Relaxed surfaces of CaZr2Ir2 (I4/mmm)

Miller indices refer to the conventional cell with roughly a = 4.5 Å, c = 11.1 Å. A slab's termination, or an adsorbate's site, needn't be the most stable one. Unless it was free, the lattice is the bulk crystal's, which may come from another functional.

A (100) slab (4 Ca, 8 Ir and 8 Zr atoms), relaxed in RPBE:
20
Lattice="4.5503 0 0 0 11.1774 0 0 0 21.8455" pbc="T T F"
Zr 2.275 2.891 7.514
Zr 2.275 8.287 7.514
Ir 0 4.293 7.745
Ir 0 6.884 7.745
Ca 0 0 7.858
Ir 2.275 1.321 9.607
Ir 2.275 9.856 9.607
Zr 0 2.837 9.791
Ca 2.275 5.589 9.8
Zr 0 8.341 9.791
Ca 0 0 12.045
Zr 2.275 2.752 12.054
Zr 2.275 8.425 12.054
Ir 0 4.268 12.239
Ir 0 6.91 12.239
Ca 2.275 5.589 13.988
Ir 2.275 1.295 14.1
Ir 2.275 9.882 14.1
Zr 0 2.698 14.331
Zr 0 8.479 14.331

A (100) slab with H added as an adsorbate (8 Ca, 1 H, 16 Ir and 16 Zr atoms), relaxed in RPBE with the first 20 atoms held:
41
Lattice="9.1006 0 0 0 11.1774 0 0 0 21.8455" pbc="T T F"
Zr 2.275 2.891 6.264
Zr 6.825 2.891 6.264
Zr 2.275 8.287 6.264
Zr 6.825 8.287 6.264
Ir 0 4.293 6.495
Ir 4.55 4.293 6.495
Ir 0 6.884 6.495
Ir 4.55 6.884 6.495
Ca 0 0 6.608
Ca 4.55 0 6.608
Ir 2.275 1.321 8.357
Ir 6.825 1.321 8.357
Ir 2.275 9.856 8.357
Ir 6.825 9.856 8.357
Zr 0 2.837 8.541
Zr 4.55 2.837 8.541
Zr 0 8.341 8.541
Zr 4.55 8.341 8.541
Ca 2.275 5.589 8.55
Ca 6.825 5.589 8.55
Ca 4.55 0 10.79
Zr 2.28 2.761 10.816
Zr 6.821 2.761 10.816
Zr 2.282 8.406 10.796
Zr 6.819 8.406 10.796
Ca 0 11.161 10.789
Ir 0 6.885 10.906
Ir 0 4.245 10.995
Ir 4.55 4.275 11.017
Ir 4.55 6.884 10.997
Ir 2.291 1.263 12.835
Ir 6.81 1.263 12.835
Ca 2.125 5.634 12.833
Ca 6.976 5.634 12.833
Ir 2.273 9.847 12.85
Ir 6.828 9.847 12.85
Zr 0 2.625 13.077
Zr 4.55 2.713 13.091
Zr 0 8.374 13.089
Zr 4.55 8.466 13.058
H 0 6.666 14.176

A (100) slab with H added as an adsorbate (8 Ca, 1 H, 16 Ir and 16 Zr atoms), relaxed in RPBE with the first 20 atoms held:
41
Lattice="9.1006 0 0 0 11.1774 0 0 0 21.8455" pbc="T T F"
Zr 2.275 2.891 6.264
Zr 6.825 2.891 6.264
Zr 2.275 8.287 6.264
Zr 6.825 8.287 6.264
Ir 0 4.293 6.495
Ir 4.55 4.293 6.495
Ir 0 6.884 6.495
Ir 4.55 6.884 6.495
Ca 0 0 6.608
Ca 4.55 0 6.608
Ir 2.275 1.321 8.357
Ir 6.825 1.321 8.357
Ir 2.275 9.856 8.357
Ir 6.825 9.856 8.357
Zr 0 2.837 8.541
Zr 4.55 2.837 8.541
Zr 0 8.341 8.541
Zr 4.55 8.341 8.541
Ca 2.275 5.589 8.55
Ca 6.825 5.589 8.55
Zr 2.275 2.705 10.829
Zr 6.825 2.753 10.79
Zr 2.275 8.433 10.797
Zr 6.825 8.423 10.798
Ca 4.568 11.171 10.784
Ca 9.083 11.171 10.784
Ir 0.011 4.248 11
Ir 4.54 4.248 11
Ir 0.001 6.907 10.984
Ir 4.549 6.907 10.984
Ca 2.275 5.603 12.718
Ca 6.825 5.601 12.723
Ir 6.825 1.283 12.837
Ir 2.275 9.91 12.823
Ir 6.825 9.879 12.846
Ir 2.275 1.308 12.96
Zr 4.604 2.696 13.103
Zr 9.047 2.696 13.103
Zr 0.009 8.493 13.07
Zr 4.541 8.493 13.07
H 2.275 2.652 14.01
